Relaxed structures from a DFT study of interstitial O in a stack of amorphous SiO2 between W(110) electrodes with 1.8 more O per nm²

They can include metastable forms and reference structures, such as a clean host or a free molecule. Learned potentials proposed many of the starting structures, and made any amorphous part.

A periodic cell (O89Si42W80), relaxed in r2SCAN:
211
Lattice="10.3903 0 0 -0.9665 10.9352 0 -0.2517 0.1854 28.5245" pbc="T T T"
W 4.76 1.222 0.046
W 7.161 3.398 0.032
W 4.353 6.803 0.001
W 1.381 10.181 0.013
W 9.184 10.761 0.048
W 9.848 2.632 0.075
W 1.893 4.668 0.08
W 7 6.105 0.097
W 1.559 7.498 0.076
W 9.438 8.024 0.095
W 4.092 9.535 0.072
W 3.543 0.308 2.211
W 0.914 0.946 2.229
W 8.633 1.649 2.192
W 5.983 2.366 2.232
W 3.337 3.02 2.226
W 0.665 3.672 2.228
W 8.413 4.372 2.225
W 5.725 5.074 2.217
W 3.089 5.763 2.223
W 0.437 6.405 2.241
W 8.169 7.09 2.206
W 5.495 7.816 2.229
W 2.848 8.508 2.23
W 0.195 9.158 2.249
W 7.911 9.839 2.2
W 5.259 10.56 2.258
W 9.604 5.416 4.441
W 6.709 8.828 4.448
W 7.421 0.638 4.474
W 4.767 1.315 4.481
W 2.12 1.989 4.464
W 9.843 2.67 4.482
W 7.183 3.361 4.457
W 4.512 4.053 4.478
W 1.871 4.725 4.468
W 6.942 6.09 4.465
W 4.277 6.79 4.454
W 1.638 7.459 4.472
W 9.369 8.154 4.463
W 4.031 9.535 4.479
W 1.387 10.201 4.476
W 9.123 10.884 4.461
W 3.568 0.278 6.744
W 0.898 0.964 6.732
W 8.638 1.672 6.726
W 3.322 3.024 6.725
W 0.655 3.704 6.672
W 8.384 4.385 6.708
W 5.726 5.076 6.689
W 3.046 5.761 6.744
W 0.417 6.423 6.708
W 8.156 7.14 6.667
W 5.466 7.818 6.667
W 2.826 8.489 6.702
W 0.204 9.134 6.717
W 7.935 9.895 6.68
W 5.25 10.56 6.739
W 5.967 2.347 6.763
W 2.008 1.997 8.844
W 9.635 5.391 8.803
W 6.948 6.151 8.85
W 4.232 6.877 8.758
W 6.715 8.816 8.796
W 9.793 2.708 8.941
W 7.18 3.407 8.851
W 1.848 4.737 8.901
W 9.362 8.152 8.895
W 1.46 10.116 8.887
W 9.14 10.792 8.888
W 7.405 0.636 9.049
W 4.75 1.341 9.046
W 4.102 9.489 8.976
W 4.456 4.012 9.051
W 1.608 7.48 9.257
O 3.01 0.692 10.056
O 6.195 4.622 10.304
O 0.431 1.497 10.375
O 8.228 2.498 10.477
O 3.164 4.765 10.64
O 4.528 2.673 10.753
Si 7.544 7.813 10.933
Si 6.066 9.934 10.918
O 1.37 7.425 11.198
O 9.174 7.55 11.3
O 4.378 9.745 11.297
Si 6.898 5.572 11.502
Si 3.452 3.51 11.664
Si 0.738 1.919 11.951
O 2.108 2.729 12.045
Si 8.376 3.037 12.036
O 6.875 8.914 12.011
O 8.044 4.615 12.142
Si 0.13 7.592 12.226
O 9.91 2.835 12.464
O 5.759 5.919 12.587
Si 3.772 10.117 12.77
O 2.204 10.416 12.791
O 0.816 0.65 12.909
O 0.018 9.036 12.913
O 7.391 2.246 13.012
O 4.041 4.018 13.077
O 5.452 0.544 13.221
Si 0.736 10.356 13.44
O 0.175 6.553 13.504
Si 4.884 5.224 13.743
O 4.16 8.896 13.735
Si 6.64 1.249 14.023
O 3.971 6.339 14.426
O 7.643 0.122 14.593
Si 3.605 7.849 14.808
O 2.005 7.863 14.818
O 5.825 4.651 14.89
Si 0.678 6.959 15.013
O 0.736 10.355 15.059
O 6.025 2.058 15.273
O -0.323 7.957 15.784
O 8.67 10.03 15.905
Si 6.078 3.511 15.977
O 0.947 5.721 16.004
Si 7.419 10.99 16.023
Si -0.22 9.542 16.098
O 4.166 8.33 16.244
O 8.885 1.522 16.422
O 7.586 3.82 16.478
O -0.15 3.595 16.932
Si 8.785 2.951 17.123
O 4.962 3.494 17.134
O 6.454 10.398 17.159
Si 0.931 4.736 17.285
O 2.429 4.179 17.476
O 0.306 9.824 17.599
Si 3.897 8.077 17.809
O 5.133 0.363 18.104
O 5.539 6.227 18.142
O 4.071 6.467 18.096
Si 3.736 3.567 18.189
O 2.36 8.329 18.218
Si 5.493 10.413 18.42
O 3.293 2.104 18.703
O 8.368 2.783 18.667
O 0.444 5.38 18.701
O 4.951 8.908 18.697
Si 1.246 9.351 18.82
Si 4.067 0.818 19.252
O 4.32 4.317 19.511
O 2.009 10.596 19.509
Si 5.46 5.461 19.619
O 6.223 11.008 19.739
O 6.933 4.83 19.775
O 0.344 8.647 19.95
Si 7.942 3.584 19.998
Si 0.276 4.974 20.268
O 4.955 1.112 20.582
O 9.296 4.187 20.61
O 1.512 4.014 20.715
O 5.095 6.508 20.779
Si 6.542 1.024 20.897
O 7.198 2.502 20.929
O 0.246 6.31 21.15
Si 0.245 7.898 21.38
O 4.116 8.722 21.963
Si 5.152 7.466 22.077
O 9.275 8.343 22.125
Si 2.014 3.626 22.205
O 6.842 0.376 22.341
O 2.921 2.286 22.308
O 6.686 7.913 22.283
O 1.533 8.22 22.288
O 2.384 10.667 22.572
O 2.881 4.862 22.749
O 9.264 1.395 22.849
Si 2.767 9.121 22.791
O 0.686 3.377 23.117
Si 7.993 8.4 23.097
Si 8.071 0.42 23.383
Si 2.855 1.045 23.363
O 4.673 6.652 23.376
O 7.719 9.895 23.614
O 1.282 0.923 23.805
Si 0.084 2.017 23.751
Si 3.837 5.396 23.917
O 4.924 4.287 24.37
O 8.289 7.52 24.423
O 2.983 8.85 24.37
O 3.774 1.225 24.687
O 7.557 1.003 24.812
O 7.4 3.619 24.955
O 9.764 2.38 25.174
O 2.943 5.82 25.174
Si 8.181 2.323 25.505
Si 6.099 4.434 25.459
O 6.541 5.989 25.634
Si 7.92 6.831 25.823
Si 2.578 8.848 25.919
Si 3.399 1.008 26.293
O 1.578 7.603 26.319
O 1.834 10.276 26.287
O 1.955 1.842 26.429
O 9.119 5.906 26.385
Si 2.239 6.003 26.628
O 3.915 8.579 26.834
O 5.585 3.854 26.881
O 7.99 2.33 27.145
O 7.589 7.884 27.073
O 7.316 10.586 27.37
W 1.812 2.168 28.303
W 9.418 5.513 28.283
W 7.115 0.822 28.521
W 4.281 4.334 28.507
W 6.478 9.08 28.508

A periodic cell (O89Si42W80), relaxed in r2SCAN:
211
Lattice="10.3903 0 0 -0.9665 10.9352 0 -0.2517 0.1854 28.5245" pbc="T T T"
W 4.74 1.236 0.038
W 7.143 3.406 0.004
W 1.367 10.195 0.004
W 9.166 10.767 0.036
W 9.82 2.642 0.052
W 1.874 4.683 0.073
W 6.992 6.114 0.083
W 1.542 7.512 0.064
W 9.422 8.028 0.079
W 4.078 9.552 0.078
W 3.532 0.319 2.204
W 0.901 0.956 2.216
W 8.621 1.66 2.176
W 5.973 2.375 2.217
W 3.326 3.031 2.218
W 0.651 3.682 2.212
W 8.402 4.38 2.207
W 5.715 5.08 2.203
W 3.08 5.773 2.21
W 0.425 6.415 2.226
W 8.159 7.098 2.193
W 5.486 7.823 2.219
W 2.836 8.518 2.22
W 0.183 9.168 2.236
W 7.901 9.848 2.186
W 5.25 10.569 2.251
W 7.179 3.369 4.444
W 9.598 5.424 4.427
W 4.273 6.798 4.441
W 9.363 8.162 4.45
W 6.705 8.836 4.437
W 7.416 0.646 4.465
W 4.764 1.325 4.471
W 2.114 2 4.452
W 9.838 2.678 4.47
W 4.509 4.061 4.465
W 1.866 4.733 4.455
W 6.939 6.096 4.453
W 1.633 7.468 4.457
W 4.027 9.544 4.469
W 1.381 10.211 4.464
W 9.116 10.894 4.45
W 3.569 0.289 6.73
W 0.897 0.972 6.721
W 8.636 1.679 6.718
W 3.325 3.033 6.717
W 0.657 3.711 6.659
W 8.385 4.39 6.697
W 5.731 5.083 6.677
W 3.05 5.765 6.726
W 0.417 6.43 6.692
W 8.157 7.149 6.655
W 5.471 7.826 6.654
W 2.829 8.499 6.685
W 0.203 9.144 6.7
W 7.934 9.898 6.674
W 5.252 10.565 6.731
W 5.968 2.355 6.759
W 4.247 6.874 8.741
W 2.013 2.005 8.833
W 9.637 5.39 8.783
W 6.946 6.141 8.836
W 6.716 8.806 8.802
W 9.798 2.712 8.93
W 7.185 3.418 8.855
W 1.864 4.736 8.892
W 9.366 8.159 8.892
W 1.466 10.125 8.871
W 9.144 10.797 8.873
W 7.406 0.634 9.049
W 4.758 1.337 9.041
W 4.105 9.498 8.952
W 4.479 4.031 9.051
W 1.627 7.479 9.161
O 3.007 0.696 10.052
O 6.232 4.665 10.337
O 0.437 1.497 10.359
O 8.241 2.502 10.469
O 3.195 4.77 10.642
O 4.54 2.669 10.732
Si 6.065 9.93 10.926
Si 7.567 7.813 10.954
O 1.445 7.342 11.092
O 9.238 7.651 11.243
O 4.414 9.729 11.387
Si 6.934 5.591 11.565
Si 3.474 3.506 11.656
Si 0.769 1.899 11.933
O 2.1 2.772 12.016
Si 8.399 3.032 12.03
O 6.926 8.949 12.016
O 8.114 4.621 12.133
Si 0.232 7.591 12.119
O 9.914 2.756 12.486
O 5.806 5.869 12.687
O 0.322 9.032 12.799
O 0.947 0.617 12.855
Si 3.936 10.013 12.925
O 7.367 2.277 12.991
O 2.43 10.559 13.049
O 4.097 3.94 13.078
O 0.232 6.522 13.365
O 5.886 0.219 13.452
Si 0.882 10.369 13.454
Si 4.916 5.125 13.805
O 4.175 8.687 13.797
Si 6.923 1.218 14.119
O 3.935 6.174 14.513
O 8.211 0.42 14.687
O 5.863 4.542 14.95
Si 0.64 6.914 14.897
Si 3.595 7.691 14.908
O 1.994 7.798 14.888
O 0.666 10.327 15.053
O 6.179 1.968 15.341
O -0.458 7.913 15.53
O 0.865 5.656 15.873
Si 6.176 3.421 16.044
Si -0.147 9.397 16.107
Si 8.648 0.201 16.231
O 4.148 8.115 16.36
O 8.806 10.027 16.391
O 7.673 3.756 16.556
O 9.199 1.582 16.827
O 6.405 10.653 17.065
O 5.072 3.404 17.222
O 2.517 4.106 17.171
Si 1.073 4.829 17.238
O -0.155 3.812 17.343
Si 8.844 3.031 17.404
O 0.704 9.303 17.462
Si 4.213 7.917 17.962
O 5.041 0.257 18.064
Si 3.699 3.487 18.083
O 4.826 6.449 18.222
Si 5.514 10.51 18.372
O 3.222 2.036 18.593
O 1.054 5.696 18.627
O 2.745 8.134 18.625
O 5.258 8.942 18.65
O 8.263 2.883 18.896
Si 1.456 9.1 18.861
Si 3.97 0.743 19.184
O 4.006 4.354 19.424
O 6.571 4.895 19.534
Si 5.096 5.549 19.538
O 1.926 10.525 19.455
O 7.136 0.283 19.678
O 9.331 5.097 19.831
O 0.414 8.53 19.955
Si 7.566 3.738 20.067
Si 0.565 5.245 20.109
O 4.807 1.046 20.538
O 1.349 3.938 20.654
O 4.86 6.47 20.832
Si 6.385 1.1 20.876
O 6.793 2.663 20.979
O 8.721 4.442 21.025
O 0.689 6.34 21.267
Si 0.277 7.892 21.434
O 9.174 8.104 22.007
O 4 8.723 21.96
Si 5.014 7.452 22.1
Si 1.919 3.644 22.154
O 6.782 0.422 22.285
O 2.846 2.321 22.269
O 6.565 7.858 22.262
O 1.357 8.455 22.474
O 2.436 10.767 22.606
O 2.829 4.87 22.656
O 9.214 1.439 22.791
Si 2.724 9.212 22.847
Si 7.922 8.337 23.003
O 0.626 3.414 23.111
Si 8.046 0.414 23.288
Si 2.811 1.117 23.363
O 4.548 6.675 23.425
O 7.733 9.889 23.38
Si 0.027 2.043 23.718
O 1.233 0.955 23.78
Si 3.728 5.376 23.887
O 4.832 4.288 24.354
O 8.212 7.567 24.399
O 3.025 8.922 24.406
O 3.711 1.33 24.697
O 7.566 0.917 24.764
O 7.293 3.532 24.897
O 9.703 2.382 25.143
O 2.769 5.736 25.116
Si 6.037 4.409 25.414
Si 8.12 2.271 25.464
O 6.526 5.952 25.558
Si 7.875 6.828 25.783
Si 2.574 8.884 25.939
Si 3.355 1.054 26.293
O 9.094 5.925 26.346
O 1.578 7.625 26.305
O 1.816 10.309 26.286
O 1.889 1.85 26.436
Si 2.192 6.008 26.609
O 5.552 3.861 26.86
O 3.908 8.59 26.851
O 7.948 2.312 27.109
O 7.534 7.859 27.054
O 7.299 10.586 27.358
W 9.403 5.521 28.242
W 1.79 2.183 28.308
W 7.098 0.83 28.505
W 4.264 4.35 28.488
W 4.088 6.994 28.513
W 6.464 9.082 28.496

A periodic cell (O89Si42W80, net moment 1 μB), relaxed in r2SCAN:
211
Lattice="10.3903 0 0 -0.9665 10.9352 0 -0.2517 0.1854 28.5245" pbc="T T T"
W 4.74 1.233 0.024
W 9.827 2.646 0.042
W 7.146 3.412 0.013
W 1.363 10.196 -0.001
W 9.17 10.772 0.034
W 1.878 4.686 0.055
W 6.974 6.126 0.066
W 1.536 7.509 0.069
W 9.423 8.033 0.081
W 4.087 9.555 0.056
W 3.536 0.321 2.196
W 0.905 0.958 2.215
W 8.626 1.661 2.171
W 5.976 2.375 2.214
W 3.328 3.034 2.214
W 0.655 3.682 2.208
W 8.404 4.384 2.201
W 5.719 5.083 2.207
W 3.083 5.778 2.21
W 0.429 6.416 2.225
W 8.16 7.098 2.188
W 5.485 7.825 2.213
W 2.839 8.522 2.216
W 0.186 9.17 2.239
W 7.901 9.849 2.186
W 5.252 10.573 2.248
W 7.184 3.367 4.443
W 9.603 5.424 4.427
W 4.278 6.8 4.442
W 9.367 8.162 4.45
W 6.71 8.836 4.438
W 7.421 0.645 4.463
W 4.767 1.325 4.469
W 2.119 1.998 4.451
W 9.841 2.678 4.467
W 4.513 4.061 4.464
W 1.87 4.733 4.454
W 6.943 6.097 4.451
W 1.638 7.469 4.458
W 4.032 9.544 4.467
W 1.386 10.211 4.464
W 9.12 10.893 4.451
W 3.575 0.285 6.732
W 0.904 0.97 6.723
W 8.643 1.674 6.72
W 3.33 3.03 6.712
W 0.662 3.709 6.657
W 8.39 4.39 6.697
W 5.736 5.082 6.678
W 3.054 5.766 6.728
W 0.422 6.428 6.692
W 8.163 7.147 6.656
W 5.477 7.825 6.659
W 2.836 8.497 6.688
W 0.21 9.141 6.706
W 7.939 9.897 6.675
W 5.256 10.563 6.733
W 5.976 2.351 6.756
W 4.247 6.876 8.746
W 2.024 2.005 8.836
W 7.194 3.412 8.848
W 9.645 5.387 8.786
W 6.956 6.149 8.841
W 6.732 8.814 8.8
W 9.8 2.709 8.927
W 1.866 4.736 8.887
W 9.372 8.154 8.898
W 1.474 10.118 8.876
W 9.151 10.787 8.885
W 4.764 1.337 9.039
W 4.481 4.02 9.037
W 4.114 9.493 8.965
W 7.415 0.631 9.064
W 1.63 7.475 9.207
O 3.017 0.694 10.046
O 0.443 1.478 10.334
O 6.227 4.65 10.303
O 8.24 2.474 10.456
O 3.208 4.771 10.616
O 4.554 2.675 10.716
Si 6.064 9.917 10.944
Si 7.591 7.787 10.951
O 1.428 7.355 11.118
O 9.243 7.58 11.258
O 4.429 9.698 11.397
Si 6.924 5.562 11.548
Si 3.488 3.513 11.648
Si 0.783 1.889 11.92
O 2.119 2.754 11.956
Si 8.41 3.01 12.029
O 6.939 8.92 11.999
O 8.109 4.597 12.096
Si 0.221 7.575 12.182
O 9.944 2.781 12.434
O 5.802 5.857 12.655
O 0.944 0.618 12.847
O 0.233 9.041 12.8
Si 3.922 10.029 12.935
O 7.421 2.242 13.002
O 2.388 10.489 12.967
O 4.086 3.957 13.063
O 5.78 0.338 13.381
O 0.26 6.525 13.429
Si 0.86 10.352 13.458
Si 4.913 5.138 13.805
O 4.23 8.766 13.869
Si 6.897 1.202 14.128
O 3.944 6.22 14.455
O 8.095 0.257 14.65
O 5.855 4.541 14.928
Si 3.626 7.72 14.938
O 2.027 7.844 14.86
Si 0.687 6.934 14.975
O 0.704 10.347 15.052
O 6.22 1.991 15.352
O -0.411 7.955 15.564
O 0.938 5.73 15.985
Si 6.207 3.453 16.06
Si -0.106 9.44 16.142
Si 8.618 0.17 16.195
O 4.183 8.059 16.399
O 8.843 10.069 16.37
O 7.705 3.838 16.512
O 9.121 1.619 16.61
O 6.447 10.59 17.102
O 5.102 3.43 17.224
O -0.075 3.727 17.195
O 2.569 4.157 17.206
Si 8.877 3.041 17.322
Si 1.091 4.825 17.341
O 0.755 9.383 17.488
Si 4.239 7.87 18.014
O 5.096 0.256 18.073
Si 3.731 3.499 18.108
O 4.864 6.413 18.281
Si 5.55 10.486 18.413
O 3.249 2.023 18.551
O 2.751 8.107 18.625
O 5.264 8.92 18.692
O 8.301 2.807 18.795
O 0.983 5.547 18.769
Si 1.502 9.116 18.89
Si 4.032 0.773 19.19
O 9.049 5.146 19.323
O 4.069 4.306 19.473
O 2.028 10.518 19.503
Si 5.157 5.503 19.604
O 7.177 0.254 19.708
O 6.628 4.909 19.691
Si 7.877 3.864 19.999
O 0.435 8.556 19.961
Si 0.101 5.052 20.154
O 4.881 1.173 20.511
O 1.224 3.912 20.681
Si 6.478 1.228 20.828
O 7.012 2.725 20.892
O 4.831 6.463 20.865
O 9.084 4.187 21.106
O 0.273 6.269 21.227
Si 0.209 7.845 21.395
O 4.028 8.745 21.996
Si 1.849 3.635 22.126
Si 5.015 7.449 22.108
O 9.183 8.312 22.054
O 6.758 0.53 22.279
O 2.774 2.291 22.257
O 6.573 7.836 22.286
O 1.414 8.245 22.406
O 2.809 4.839 22.644
O 2.3 10.691 22.572
Si 2.676 9.149 22.8
O 9.203 1.444 22.859
Si 7.898 8.401 23.013
O 0.643 3.421 23.212
Si 7.983 0.464 23.303
Si 2.753 1.077 23.324
O 4.525 6.68 23.444
O 7.596 9.912 23.473
O 1.202 0.937 23.84
Si 0.018 2.05 23.767
Si 3.694 5.375 23.856
O 4.799 4.314 24.404
O 8.208 7.59 24.406
O 2.946 8.91 24.392
O 3.693 1.258 24.657
O 7.495 0.983 24.788
O 7.302 3.607 24.954
O 2.722 5.748 25.094
O 9.69 2.386 25.207
Si 6.015 4.449 25.438
Si 8.101 2.308 25.474
O 6.497 5.994 25.647
Si 7.868 6.861 25.778
Si 2.521 8.862 25.915
Si 3.355 1.033 26.249
O 1.509 7.618 26.313
O 1.793 10.293 26.321
O 1.905 1.858 26.433
O 9.078 5.945 26.363
Si 2.059 5.981 26.538
O 5.543 3.875 26.891
O 3.835 8.551 26.861
O 7.933 2.326 27.138
O 7.554 7.885 27.078
O 7.307 10.595 27.36
W 9.403 5.526 28.241
W 1.801 2.183 28.291
W 7.094 0.833 28.498
W 4.26 4.35 28.504
W 4.084 6.991 28.52
W 6.461 9.095 28.493

A periodic cell (O89Si42W80, net moment 1 μB), relaxed in r2SCAN:
211
Lattice="10.3903 0 0 -0.9665 10.9352 0 -0.2517 0.1854 28.5245" pbc="T T T"
W 4.733 1.241 0.029
W 9.812 2.652 0.036
W 7.141 3.411 0.005
W 1.356 10.206 0.001
W 9.163 10.778 0.035
W 1.871 4.697 0.052
W 6.966 6.128 0.063
W 1.53 7.52 0.069
W 9.417 8.039 0.081
W 4.08 9.565 0.065
W 3.529 0.328 2.2
W 0.898 0.965 2.215
W 8.62 1.668 2.17
W 5.972 2.381 2.215
W 3.322 3.042 2.216
W 0.649 3.689 2.206
W 8.399 4.389 2.199
W 5.715 5.088 2.205
W 3.076 5.785 2.211
W 0.423 6.422 2.224
W 8.155 7.103 2.187
W 5.48 7.83 2.215
W 2.833 8.529 2.218
W 0.18 9.177 2.239
W 7.895 9.855 2.186
W 5.247 10.579 2.25
W 7.179 3.373 4.443
W 9.597 5.429 4.426
W 4.273 6.805 4.442
W 9.362 8.167 4.45
W 6.705 8.842 4.439
W 7.416 0.651 4.465
W 4.763 1.332 4.472
W 2.114 2.005 4.453
W 9.836 2.684 4.467
W 4.509 4.067 4.465
W 1.865 4.739 4.455
W 6.938 6.102 4.452
W 1.633 7.474 4.458
W 4.027 9.55 4.469
W 1.38 10.217 4.465
W 9.115 10.9 4.452
W 3.571 0.292 6.734
W 0.9 0.976 6.724
W 8.638 1.68 6.722
W 3.328 3.037 6.717
W 0.66 3.713 6.659
W 8.387 4.393 6.698
W 5.733 5.088 6.68
W 3.052 5.769 6.728
W 0.418 6.433 6.692
W 8.159 7.153 6.657
W 5.474 7.832 6.66
W 2.832 8.504 6.686
W 0.204 9.148 6.703
W 7.934 9.901 6.678
W 5.252 10.569 6.735
W 5.972 2.358 6.761
W 4.247 6.879 8.745
W 2.02 2.009 8.84
W 9.638 5.387 8.782
W 6.949 6.147 8.842
W 6.724 8.814 8.805
W 9.8 2.713 8.932
W 7.19 3.419 8.857
W 1.87 4.735 8.895
W 9.367 8.161 8.903
W 1.47 10.123 8.875
W 9.149 10.793 8.883
W 4.76 1.342 9.046
W 4.11 9.497 8.966
W 7.411 0.637 9.067
W 4.483 4.028 9.055
W 1.628 7.475 9.164
O 3.012 0.695 10.052
O 0.448 1.49 10.345
O 6.238 4.669 10.329
O 8.239 2.471 10.455
O 3.213 4.772 10.638
O 4.544 2.673 10.727
Si 6.05 9.932 10.948
Si 7.584 7.792 10.963
O 1.44 7.292 11.07
O 9.255 7.654 11.242
O 4.407 9.711 11.393
Si 6.947 5.566 11.583
Si 3.49 3.514 11.673
Si 0.789 1.88 11.935
O 2.099 2.789 11.988
Si 8.396 2.993 12.034
O 6.926 8.933 12.001
O 8.142 4.59 12.095
Si 0.252 7.568 12.133
O 9.912 2.706 12.474
O 5.84 5.833 12.715
O 1.006 0.594 12.831
O 0.408 9.025 12.752
O 7.341 2.258 12.972
Si 3.971 9.973 12.967
O 4.128 3.926 13.085
O 2.486 10.572 13.116
O 6.014 0.115 13.442
O 0.233 6.491 13.356
Si 0.924 10.349 13.476
O 4.174 8.621 13.796
Si 4.963 5.086 13.857
Si 6.934 1.214 14.148
O 3.971 6.129 14.544
O 8.269 0.545 14.749
Si 0.633 6.863 14.912
Si 3.594 7.642 14.935
O 1.994 7.737 14.861
O 5.933 4.499 14.972
O 0.643 10.291 15.053
O 6.076 1.938 15.294
O -0.477 7.884 15.475
O 0.834 5.625 15.898
Si 6.158 3.353 16.09
Si -0.186 9.352 16.1
Si 8.631 0.18 16.298
O 8.755 9.959 16.349
O 4.117 8.089 16.38
O 7.648 3.562 16.647
O 6.325 10.583 16.996
O 9.203 1.458 17.052
O 5.004 3.383 17.199
O 2.488 4.144 17.237
O -0.174 3.736 17.3
Si 1.011 4.804 17.295
O 0.657 9.234 17.449
Si 8.845 2.943 17.571
O 4.982 0.249 18.012
Si 4.183 7.884 17.993
Si 3.674 3.496 18.128
O 4.815 6.43 18.24
Si 5.456 10.506 18.338
O 3.18 2.04 18.609
O 2.701 8.097 18.627
O 0.918 5.665 18.667
O 5.199 8.944 18.665
Si 1.417 9.069 18.855
O 8.354 2.88 19.074
Si 3.93 0.729 19.16
O 1.874 10.512 19.405
O 4.057 4.334 19.458
O 7.102 0.313 19.6
O 6.649 5.012 19.589
Si 5.151 5.536 19.565
O 9.13 5 19.917
O 0.375 8.533 19.962
Si 0.295 5.195 20.117
Si 7.775 3.953 20.234
O 4.769 0.972 20.516
O 1.223 3.944 20.668
Si 6.361 1.206 20.769
O 6.636 2.763 20.77
O 4.798 6.485 20.832
O 0.514 6.312 21.268
Si 0.225 7.875 21.429
O 8.186 4.153 21.831
O 4 8.75 21.984
Si 1.856 3.664 22.125
Si 4.993 7.457 22.084
O 9.161 8.216 22.055
O 6.784 0.528 22.196
O 2.787 2.331 22.252
O 6.546 7.849 22.256
O 1.365 8.383 22.453
O 2.801 4.872 22.64
O 2.356 10.752 22.604
O 9.228 1.43 22.807
Si 2.688 9.204 22.821
Si 7.872 8.383 22.999
Si 7.993 0.466 23.239
O 0.627 3.443 23.173
Si 2.768 1.129 23.337
O 4.526 6.691 23.431
O 7.607 9.912 23.417
Si 0.008 2.068 23.731
O 1.214 0.978 23.83
Si 3.689 5.397 23.857
O 4.775 4.326 24.415
O 8.157 7.599 24.41
O 2.975 8.933 24.404
O 7.497 0.988 24.725
O 3.692 1.322 24.678
O 7.275 3.605 24.957
O 2.712 5.779 25.088
O 9.673 2.4 25.166
Si 8.086 2.305 25.443
Si 5.997 4.448 25.442
O 6.477 5.992 25.676
Si 7.848 6.862 25.782
Si 2.526 8.881 25.921
Si 3.345 1.058 26.261
O 1.507 7.64 26.313
O 1.796 10.313 26.318
O 1.882 1.863 26.44
O 9.068 5.955 26.359
Si 2.051 6 26.536
O 5.526 3.87 26.896
O 3.835 8.559 26.871
O 7.926 2.316 27.115
O 7.545 7.888 27.085
O 7.3 10.596 27.358
W 9.396 5.531 28.236
W 1.792 2.192 28.297
W 7.091 0.84 28.493
W 4.251 4.358 28.506
W 4.078 6.997 28.522
W 6.454 9.099 28.494
